Relaxed structures: I4/mmm In(110) on Pnma Ni2Si(001)

10 cells of In(110) on 6 of Ni2Si(001), with [1-1-3] along [010]; the film is strained by −0.3% and −1.0% in the plane and +1.7% along its normal. The learned potential PET-MAD placed the film on the substrate, for up to three pairs of terminations. DFT then relaxed up to 6 Å on each side of the interface, with the rest of the substrate held and the rest of the film rigid, and the same atoms of each slab alone.

The interface (In50Ni96Si48), relaxed in r2SCAN+rVV10:
194
Lattice="7.396 0 0 0 14.7385 0 0 0 38.4" pbc="T T F"
Ni 0.923 4.707 7.081
Ni 4.621 4.707 7.081
Ni 0.923 9.62 7.081
Ni 4.621 9.62 7.081
Ni 0.923 14.533 7.081
Ni 4.621 14.533 7.081
Si 2.772 0.964 7.564
Si 6.47 0.964 7.564
Si 2.772 5.877 7.564
Si 6.47 5.877 7.564
Si 2.772 10.79 7.564
Si 6.47 10.79 7.564
Ni 2.771 3.278 7.943
Ni 6.469 3.278 7.943
Ni 2.771 8.191 7.943
Ni 6.469 8.191 7.943
Ni 2.771 13.104 7.943
Ni 6.469 13.104 7.943
Ni 0.923 1.688 8.738
Ni 4.621 1.688 8.738
Ni 0.923 6.601 8.738
Ni 4.621 6.601 8.738
Ni 0.923 11.514 8.738
Ni 4.621 11.514 8.738
Si 0.924 3.917 9.164
Si 4.622 3.917 9.164
Si 0.924 8.83 9.164
Si 4.622 8.83 9.164
Si 0.924 13.743 9.164
Si 4.622 13.743 9.164
Ni 2.771 0.258 9.852
Ni 6.469 0.258 9.852
Ni 2.771 5.171 9.852
Ni 6.469 5.171 9.852
Ni 2.771 10.084 9.852
Ni 6.469 10.084 9.852
Ni 2.772 2.707 10.405
Ni 6.47 2.707 10.405
Ni 2.772 7.62 10.405
Ni 6.47 7.62 10.405
Ni 2.772 12.533 10.405
Ni 6.47 12.533 10.405
Si 0.924 1.476 11.043
Si 4.622 1.476 11.043
Si 0.924 6.389 11.043
Si 4.622 6.389 11.043
Si 0.924 11.302 11.043
Si 4.622 11.302 11.043
Ni 0.923 4.104 11.436
Ni 4.621 4.104 11.436
Ni 0.923 9.017 11.436
Ni 4.621 9.017 11.436
Ni 0.923 13.93 11.436
Ni 4.621 13.93 11.436
Ni 2.773 0.84 12.27
Ni 6.471 0.84 12.27
Ni 2.773 5.753 12.27
Ni 6.471 5.753 12.27
Ni 2.773 10.666 12.27
Ni 6.471 10.666 12.27
Si 2.773 3.483 12.65
Si 6.471 3.483 12.65
Si 2.773 8.396 12.65
Si 6.471 8.396 12.65
Si 2.773 13.309 12.65
Si 6.471 13.309 12.65
Ni 0.924 2.246 13.296
Ni 4.622 2.246 13.296
Ni 0.924 7.159 13.296
Ni 4.622 7.159 13.296
Ni 0.924 12.072 13.296
Ni 4.622 12.072 13.296
Ni 0.924 4.702 13.904
Ni 4.622 4.702 13.904
Ni 0.924 9.615 13.904
Ni 4.622 9.615 13.904
Ni 0.924 14.528 13.904
Ni 4.622 14.528 13.904
Si 2.773 1.026 14.551
Si 6.471 1.026 14.551
Si 2.773 5.939 14.551
Si 6.471 5.939 14.551
Si 2.773 10.852 14.551
Si 6.471 10.852 14.551
Ni 2.774 3.299 14.917
Ni 6.472 3.301 14.918
Ni 2.773 8.21 14.915
Ni 6.474 8.208 14.916
Ni 2.774 13.125 14.908
Ni 6.474 13.123 14.913
Ni 0.925 1.608 15.77
Ni 4.623 1.602 15.777
Ni 0.924 6.512 15.776
Ni 4.623 6.518 15.772
Ni 0.924 11.427 15.779
Ni 4.627 11.428 15.778
Si 0.925 3.881 16.142
Si 0.926 8.794 16.139
Si 4.624 8.796 16.135
Si 0.924 13.708 16.136
Si 4.627 13.707 16.136
Si 4.623 3.873 16.15
Ni 2.772 0.189 16.8
Ni 6.474 0.196 16.803
Ni 2.776 5.104 16.803
Ni 6.469 5.106 16.812
Ni 2.773 10.018 16.807
Ni 6.476 10.02 16.808
Ni 2.779 12.46 17.322
Ni 2.773 2.639 17.361
Ni 6.472 2.644 17.364
Ni 2.776 7.552 17.35
Ni 6.467 7.55 17.355
Ni 6.476 12.471 17.353
Si 0.919 1.413 18.046
Si 4.621 6.297 18.043
Si 4.627 1.433 18.07
Si 0.925 6.338 18.067
Si 0.931 11.277 18.079
Si 4.628 11.285 18.078
Ni 0.936 4.077 18.439
Ni 0.925 9.018 18.431
Ni 4.621 9.037 18.418
Ni 0.925 13.898 18.441
Ni 4.631 13.904 18.438
Ni 4.613 4.08 18.458
Ni 2.78 0.811 19.309
Ni 6.462 0.807 19.337
Ni 2.764 5.727 19.322
Ni 6.481 5.729 19.341
Ni 2.778 10.662 19.347
Ni 6.48 10.664 19.332
Si 2.756 8.282 19.531
Si 6.488 8.286 19.53
Si 2.782 13.149 19.497
Si 2.815 3.334 19.597
Si 6.433 3.38 19.564
Si 6.479 13.203 19.559
Ni 0.914 2.262 20.219
Ni 4.62 7.223 20.168
Ni 4.636 2.258 20.325
Ni 0.924 7.178 20.312
Ni 0.925 12.113 20.331
Ni 4.649 12.117 20.334
In 0.946 4.673 21.224
In 0.907 9.618 21.327
In 4.659 9.648 21.295
In 4.474 14.629 21.347
In 1.109 14.665 21.308
In 6.127 6.434 22.044
In 2.996 6.622 22.069
In 6.472 2.112 22.237
In 2.804 11.995 22.203
In 6.545 12.099 22.295
In 3.56 3.264 22.508
In 6.417 9.12 23.941
In 3.295 8.803 24.13
In 0.932 3.415 24.229
In 7.332 14.637 24.223
In 3.141 0.754 24.291
In 0.743 6.576 24.253
In 4.592 5.298 24.55
In 1.317 11.205 24.587
In 4.641 12.648 24.573
In 5.228 0.105 26.763
In 0.79 1.579 26.763
In 3.748 3.052 26.763
In 6.707 4.526 26.763
In 2.269 6 26.763
In 5.228 7.474 26.763
In 0.79 8.948 26.763
In 3.748 10.422 26.763
In 6.707 11.896 26.763
In 2.269 13.369 26.763
In 3.009 0.834 29.11
In 5.968 2.308 29.11
In 1.53 3.782 29.11
In 4.489 5.256 29.11
In 0.051 6.73 29.11
In 3.009 8.204 29.11
In 5.968 9.678 29.11
In 1.53 11.151 29.11
In 4.489 12.625 29.11
In 0.051 14.099 29.11
In 5.229 0.103 31.476
In 0.791 1.576 31.476
In 3.749 3.05 31.476
In 6.708 4.524 31.476
In 2.27 5.998 31.476
In 5.229 7.472 31.476
In 0.791 8.946 31.476
In 3.749 10.42 31.476
In 6.708 11.893 31.476
In 2.27 13.367 31.476

The strained slab of I4/mmm In(110) alone (In50), relaxed in r2SCAN+rVV10:
50
Lattice="7.396 0 0 0 14.7385 0 0 0 23.04" pbc="T T F"
In 5.31 0.14 6.675
In 0.873 1.614 6.675
In 3.831 3.088 6.675
In 6.789 4.562 6.675
In 2.352 6.036 6.675
In 5.31 7.509 6.675
In 0.873 8.983 6.675
In 3.831 10.457 6.675
In 6.789 11.931 6.675
In 2.352 13.405 6.675
In 3.092 0.876 9.097
In 6.05 2.349 9.097
In 1.613 3.823 9.097
In 4.571 5.297 9.097
In 0.134 6.771 9.097
In 3.092 8.245 9.097
In 6.05 9.719 9.097
In 1.613 11.193 9.097
In 4.571 12.666 9.097
In 0.134 14.14 9.097
In 5.309 0.141 11.52
In 0.871 1.615 11.52
In 3.83 3.089 11.52
In 6.788 4.563 11.52
In 2.35 6.037 11.52
In 5.309 7.511 11.52
In 0.871 8.985 11.52
In 3.83 10.459 11.52
In 6.788 11.932 11.52
In 2.35 13.406 11.52
In 3.091 0.871 13.867
In 6.049 2.345 13.867
In 1.611 3.819 13.867
In 4.57 5.293 13.867
In 0.132 6.767 13.867
In 3.091 8.241 13.867
In 6.049 9.714 13.867
In 1.611 11.188 13.867
In 4.57 12.662 13.867
In 0.132 14.136 13.867
In 5.31 0.14 16.233
In 0.872 1.613 16.233
In 3.831 3.087 16.233
In 6.789 4.561 16.233
In 2.351 6.035 16.233
In 5.31 7.509 16.233
In 0.872 8.983 16.233
In 3.831 10.456 16.233
In 6.789 11.93 16.233
In 2.351 13.404 16.233

The interface (In50Ni96Si48), relaxed in r2SCAN+rVV10:
194
Lattice="7.396 0 0 0 14.7385 0 0 0 38.4" pbc="T T F"
Ni 0.925 1.605 7.032
Ni 4.623 1.605 7.032
Ni 0.925 6.518 7.032
Ni 4.623 6.518 7.032
Ni 0.925 11.431 7.032
Ni 4.623 11.431 7.032
Si 0.925 3.96 7.242
Si 4.623 3.96 7.242
Si 0.925 8.873 7.242
Si 4.623 8.873 7.242
Si 0.925 13.786 7.242
Si 4.623 13.786 7.242
Ni 2.772 0.251 7.971
Ni 6.47 0.251 7.971
Ni 2.772 5.164 7.971
Ni 6.47 5.164 7.971
Ni 2.772 10.076 7.971
Ni 6.47 10.076 7.971
Ni 2.773 2.745 8.335
Ni 6.471 2.745 8.335
Ni 2.773 7.658 8.335
Ni 6.471 7.658 8.335
Ni 2.773 12.57 8.335
Ni 6.471 12.57 8.335
Si 0.926 1.534 9.201
Si 4.624 1.534 9.201
Si 0.926 6.447 9.201
Si 4.624 6.447 9.201
Si 0.926 11.36 9.201
Si 4.624 11.36 9.201
Ni 0.924 4.099 9.541
Ni 4.622 4.099 9.541
Ni 0.924 9.011 9.541
Ni 4.622 9.011 9.541
Ni 0.924 13.924 9.541
Ni 4.622 13.924 9.541
Ni 2.775 0.856 10.373
Ni 6.473 0.856 10.373
Ni 2.775 5.769 10.373
Ni 6.473 5.769 10.373
Ni 2.775 10.681 10.373
Ni 6.473 10.681 10.373
Si 2.775 3.449 10.703
Si 6.473 3.449 10.703
Si 2.775 8.362 10.703
Si 6.473 8.362 10.703
Si 2.775 13.275 10.703
Si 6.473 13.275 10.703
Ni 0.925 2.253 11.426
Ni 4.623 2.253 11.426
Ni 0.925 7.166 11.426
Ni 4.623 7.166 11.426
Ni 0.925 12.079 11.426
Ni 4.623 12.079 11.426
Ni 0.924 4.702 11.988
Ni 4.622 4.702 11.988
Ni 0.924 9.615 11.988
Ni 4.622 9.615 11.988
Ni 0.924 14.528 11.988
Ni 4.622 14.528 11.988
Si 2.773 1.026 12.635
Si 6.471 1.026 12.635
Si 2.773 5.939 12.635
Si 6.471 5.939 12.635
Si 2.773 10.852 12.635
Si 6.471 10.852 12.635
Ni 2.773 3.296 13.014
Ni 6.471 3.296 13.014
Ni 2.773 8.209 13.014
Ni 6.471 8.209 13.014
Ni 2.773 13.122 13.014
Ni 6.471 13.122 13.014
Ni 0.924 1.616 13.852
Ni 4.622 1.616 13.852
Ni 0.924 6.529 13.852
Ni 4.622 6.529 13.852
Ni 0.924 11.442 13.852
Ni 4.622 11.442 13.852
Si 0.924 3.886 14.232
Si 4.622 3.886 14.232
Si 0.924 8.799 14.232
Si 4.622 8.799 14.232
Si 0.924 13.712 14.232
Si 4.622 13.712 14.232
Ni 2.773 0.21 14.867
Ni 6.471 0.208 14.869
Ni 2.772 5.127 14.867
Ni 6.473 5.125 14.872
Ni 2.773 10.034 14.869
Ni 6.471 10.035 14.87
Ni 2.766 2.669 15.486
Ni 6.471 2.664 15.469
Ni 2.776 7.583 15.496
Ni 6.464 7.584 15.494
Ni 2.764 12.49 15.491
Ni 6.464 12.492 15.495
Si 0.919 1.445 16.148
Si 4.616 1.442 16.135
Si 4.621 6.351 16.148
Si 0.916 11.241 16.129
Si 4.615 11.263 16.15
Si 0.921 6.368 16.153
Ni 0.928 4.082 16.509
Ni 4.614 4.063 16.501
Ni 0.92 8.958 16.522
Ni 4.619 8.976 16.521
Ni 0.917 13.903 16.501
Ni 4.608 13.9 16.516
Ni 2.767 0.837 17.324
Ni 6.46 0.848 17.326
Ni 2.768 5.768 17.332
Ni 6.472 5.755 17.333
Ni 2.761 10.652 17.329
Ni 6.465 10.651 17.332
Si 6.468 3.453 17.699
Si 2.77 3.483 17.761
Si 2.768 8.375 17.785
Si 6.468 8.381 17.784
Si 2.763 13.297 17.762
Si 6.453 13.304 17.755
Ni 0.933 2.227 18.412
Ni 4.608 2.185 18.409
Ni 4.622 7.122 18.427
Ni 0.904 12.029 18.363
Ni 4.612 12.04 18.416
Ni 0.913 7.118 18.469
Ni 4.607 4.697 18.905
Ni 0.931 9.603 18.947
Ni 4.591 9.63 18.944
Ni 0.852 14.559 18.894
Ni 0.947 4.701 18.961
Ni 4.625 14.476 18.994
Si 2.751 0.909 19.608
Si 6.388 1.091 19.607
Si 2.783 5.898 19.621
Si 6.466 5.921 19.618
Si 6.45 10.83 19.618
Si 2.768 10.911 19.599
Ni 6.466 3.308 19.918
Ni 2.829 3.144 20.007
Ni 6.399 8.176 20.05
Ni 6.585 13.067 20.024
Ni 2.554 13.158 20.026
Ni 2.806 8.131 20.053
In 4.706 4.198 21.522
In 4.574 13.202 21.506
In 0.912 3.957 21.557
In 0.907 8.976 21.566
In 4.56 9.413 21.556
In 0.905 11.936 21.599
In 0.466 0.161 21.66
In 3.252 1.654 22.236
In 2.891 6.699 22.318
In 6.125 6.873 22.339
In 4.439 11.061 23.983
In 2.631 13.706 24.016
In 0.899 1.929 24.182
In 3.015 4.258 24.241
In 6.41 4.424 24.16
In 1.41 10.563 24.21
In 6.692 13.053 24.197
In 5.347 1.201 24.254
In 0.844 7.468 24.396
In 4.37 7.906 24.693
In 1.984 1.278 26.9
In 4.943 2.752 26.9
In 0.505 4.226 26.9
In 3.464 5.699 26.9
In 6.422 7.173 26.9
In 1.984 8.647 26.9
In 4.943 10.121 26.9
In 0.505 11.595 26.9
In 3.464 13.069 26.9
In 6.422 14.543 26.9
In 4.204 0.534 29.247
In 7.162 2.008 29.247
In 2.725 3.481 29.247
In 5.683 4.955 29.247
In 1.245 6.429 29.247
In 4.204 7.903 29.247
In 7.162 9.377 29.247
In 2.725 10.851 29.247
In 5.683 12.325 29.247
In 1.245 13.798 29.247
In 1.985 1.276 31.612
In 4.944 2.75 31.612
In 0.506 4.223 31.612
In 3.465 5.697 31.612
In 6.423 7.171 31.612
In 1.985 8.645 31.612
In 4.944 10.119 31.612
In 0.506 11.593 31.612
In 3.465 13.067 31.612
In 6.423 14.54 31.612

The interface (In50Ni96Si48), relaxed in r2SCAN+rVV10:
194
Lattice="7.396 0 0 0 14.7385 0 0 0 38.4" pbc="T T F"
Ni 2.774 0.114 6.998
Ni 6.472 0.114 6.998
Ni 2.774 5.027 6.998
Ni 6.472 5.027 6.998
Ni 2.774 9.939 6.998
Ni 6.472 9.939 6.998
Ni 2.772 2.608 7.456
Ni 6.471 2.608 7.456
Ni 2.772 7.521 7.456
Ni 6.471 7.521 7.456
Ni 2.772 12.434 7.456
Ni 6.471 12.434 7.456
Si 0.924 1.34 7.772
Si 4.622 1.34 7.772
Si 0.924 6.253 7.772
Si 4.622 6.253 7.772
Si 0.924 11.165 7.772
Si 4.622 11.165 7.772
Ni 0.924 4.005 8.316
Ni 4.622 4.005 8.316
Ni 0.924 8.918 8.316
Ni 4.622 8.918 8.316
Ni 0.924 13.831 8.316
Ni 4.622 13.831 8.316
Ni 2.773 0.775 9.251
Ni 6.471 0.775 9.251
Ni 2.773 5.688 9.251
Ni 6.471 5.688 9.251
Ni 2.773 10.601 9.251
Ni 6.471 10.601 9.251
Si 2.775 3.423 9.563
Si 6.473 3.423 9.563
Si 2.775 8.336 9.563
Si 6.473 8.336 9.563
Si 2.775 13.249 9.563
Si 6.473 13.249 9.563
Ni 0.925 2.183 10.214
Ni 4.623 2.183 10.214
Ni 0.925 7.096 10.214
Ni 4.623 7.096 10.214
Ni 0.925 12.009 10.214
Ni 4.623 12.009 10.214
Ni 0.923 4.636 10.802
Ni 4.621 4.636 10.802
Ni 0.923 9.549 10.802
Ni 4.621 9.549 10.802
Ni 0.923 14.462 10.802
Ni 4.621 14.462 10.802
Si 2.774 0.967 11.48
Si 6.472 0.967 11.48
Si 2.774 5.88 11.48
Si 6.472 5.88 11.48
Si 2.774 10.793 11.48
Si 6.472 10.793 11.48
Ni 2.773 3.257 11.844
Ni 6.471 3.257 11.844
Ni 2.773 8.17 11.844
Ni 6.471 8.17 11.844
Ni 2.773 13.083 11.844
Ni 6.471 13.083 11.844
Ni 0.924 1.616 12.674
Ni 4.622 1.616 12.674
Ni 0.924 6.529 12.674
Ni 4.622 6.529 12.674
Ni 0.924 11.442 12.674
Ni 4.622 11.442 12.674
Si 0.924 3.886 13.054
Si 4.622 3.886 13.054
Si 0.924 8.799 13.054
Si 4.622 8.799 13.054
Si 0.924 13.712 13.054
Si 4.622 13.712 13.054
Ni 2.773 0.21 13.7
Ni 6.471 0.21 13.7
Ni 2.773 5.123 13.7
Ni 6.471 5.123 13.7
Ni 2.773 10.036 13.7
Ni 6.471 10.036 13.7
Ni 2.773 2.667 14.308
Ni 6.471 2.667 14.308
Ni 2.773 7.58 14.308
Ni 6.471 7.58 14.308
Ni 2.773 12.493 14.308
Ni 6.471 12.493 14.308
Si 0.926 1.425 14.95
Si 4.621 1.426 14.95
Si 0.922 6.348 14.967
Si 4.621 6.349 14.966
Si 0.924 11.264 14.964
Si 4.623 11.263 14.965
Ni 0.924 4.077 15.332
Ni 4.619 4.079 15.334
Ni 0.923 8.989 15.325
Ni 4.621 8.987 15.326
Ni 0.93 13.885 15.326
Ni 4.619 13.887 15.325
Ni 2.774 0.848 16.164
Ni 6.471 0.848 16.153
Ni 2.769 5.768 16.197
Ni 6.468 5.764 16.197
Ni 2.773 10.672 16.187
Ni 6.471 10.668 16.187
Si 2.771 8.381 16.543
Si 6.469 8.381 16.545
Si 2.772 3.486 16.556
Si 6.471 3.482 16.55
Si 2.776 13.301 16.566
Si 6.471 13.301 16.551
Ni 0.927 2.246 17.202
Ni 4.621 2.248 17.2
Ni 0.918 7.163 17.229
Ni 4.619 7.16 17.23
Ni 0.923 12.077 17.224
Ni 4.622 12.074 17.225
Ni 0.918 4.698 17.802
Ni 4.619 4.7 17.805
Ni 0.927 9.64 17.762
Ni 4.619 9.636 17.763
Ni 0.927 14.527 17.757
Ni 4.629 14.524 17.765
Si 2.779 0.96 18.443
Si 6.478 0.974 18.418
Si 2.767 5.853 18.511
Si 6.464 5.865 18.514
Si 2.779 10.844 18.491
Si 6.473 10.828 18.493
Ni 2.765 8.157 18.848
Ni 2.774 3.229 18.873
Ni 6.48 3.231 18.863
Ni 6.458 8.168 18.854
Ni 2.78 13.134 18.896
Ni 6.471 13.113 18.87
Ni 0.928 1.586 19.69
Ni 4.638 1.586 19.678
Ni 0.918 6.5 19.721
Ni 4.609 6.508 19.724
Ni 0.933 11.45 19.738
Ni 4.629 11.433 19.751
Si 0.906 8.991 19.89
Si 4.611 9.001 19.901
Si 0.915 3.975 19.962
Si 4.643 3.96 19.955
Si 0.91 14.016 19.966
Si 4.647 14.009 19.981
In 6.481 7.513 21.538
In 2.753 7.591 21.539
In 6.521 12.512 21.541
In 6.454 1.356 21.551
In 2.761 1.843 21.571
In 2.797 12.791 21.609
In 4.433 5.227 22.222
In 1.272 10.268 22.196
In 0.974 5.176 22.272
In 4.637 10.267 22.288
In 1.8 14.225 24.12
In 4.372 1.282 24.169
In 0.113 2.118 24.234
In 4.869 7.92 24.24
In 6.079 13.371 24.335
In 2.815 3.978 24.428
In 6.3 5.051 24.471
In 1.543 7.318 24.497
In 7.226 10.183 24.641
In 3.198 11.468 24.613
In 6.722 0.511 26.853
In 2.285 1.985 26.853
In 5.243 3.459 26.853
In 0.805 4.932 26.853
In 3.764 6.406 26.853
In 6.722 7.88 26.853
In 2.285 9.354 26.853
In 5.243 10.828 26.853
In 0.805 12.302 26.853
In 3.764 13.776 26.853
In 4.504 1.241 29.2
In 0.066 2.715 29.2
In 3.025 4.188 29.2
In 5.983 5.662 29.2
In 1.546 7.136 29.2
In 4.504 8.61 29.2
In 0.066 10.084 29.2
In 3.025 11.558 29.2
In 5.983 13.031 29.2
In 1.546 14.505 29.2
In 6.723 0.509 31.565
In 2.285 1.983 31.565
In 5.244 3.457 31.565
In 0.806 4.93 31.565
In 3.765 6.404 31.565
In 6.723 7.878 31.565
In 2.285 9.352 31.565
In 5.244 10.826 31.565
In 0.806 12.3 31.565
In 3.765 13.773 31.565
